Relaxed crystal structures

Hg2TeO3 (Pma2), relaxed in r2SCAN+D4:
{"group": "Pma2", "cell": {"a": 11.336, "b": 5.873, "c": 3.613}, "sites": [["Hg", "4d", 0.0587, 0.1856, 0], ["Te", "2c", 0.25, 0.5532, 0.4065], ["O", "2c", 0.25, 0.2449, 0.515], ["O", "4d", 0.1248, 0.5291, 0.0529]]}

HgAu2O2 (P41212), relaxed in r2SCAN+D4:
{"group": "P4_12_12", "cell": {"a": 6.272, "c": 8.293}, "sites": [["Hg", "4a", 0.7084, 0.7084, 0], ["Au", "8b", 0.2477, 0.0027, 0.1284], ["O", "8b", 0.3691, 0.2537, 0.259]]}

HgAu2O4 (I41/a), relaxed in r2SCAN+D4:
{"group": "I4_1/a", "origin": 2, "cell": {"a": 6, "c": 10.182}, "sites": [["Hg", "4b", 0, 0.25, 0.625], ["Au", "8c", 0, 0, 0], ["O", "16f", 0.2916, 0.0872, 0.0803]]}

HgPtO2 (P21/c), no spin, relaxed in r2SCAN+D4:
{"group": "P2_1/c", "cell": {"a": 5.032, "b": 4.394, "c": 5.495, "beta": 102.68}, "sites": [["Hg", "2a", 0, 0, 0], ["Pt", "2d", 0.5, 0, 0.5], ["O", "4e", 0.3029, 0.268, 0.2206]]}

HgPt2O4 (I41/a), no spin, relaxed in r2SCAN+D4:
{"group": "I4_1/a", "origin": 2, "cell": {"a": 5.745, "c": 10.618}, "sites": [["Hg", "4a", 0, 0.25, 0.125], ["Pt", "8d", 0, 0, 0.5], ["O", "16f", 0.1772, 0.0395, 0.3414]]}

Hg2PtO4 (Pbam), no spin, relaxed in r2SCAN+D4:
{"group": "Pbam", "cell": {"a": 5.748, "b": 10.032, "c": 3.142}, "sites": [["Pt", "2a", 0, 0, 0], ["Hg", "4h", 0.0566, 0.326, 0.5], ["O", "4h", 0.2157, 0.0332, 0.5], ["O", "4g", 0.3729, 0.3146, 0]]}

HgPtO2 (P21/c), relaxed in r2SCAN+D4:
{"group": "P2_1/c", "cell": {"a": 5.033, "b": 4.394, "c": 5.495, "beta": 102.68}, "sites": [["Hg", "2a", 0, 0, 0], ["Pt", "2d", 0.5, 0, 0.5], ["O", "4e", 0.3029, 0.2681, 0.2206]]}

HgPtO2 (I41/a), no spin, relaxed in r2SCAN+D4:
{"group": "I4_1/a", "origin": 2, "cell": {"a": 6.954, "c": 9.377}, "sites": [["Pt", "8c", 0, 0, 0], ["Hg", "8d", 0, 0, 0.5], ["O", "16f", 0.2446, 0.1388, 0.0526]]}
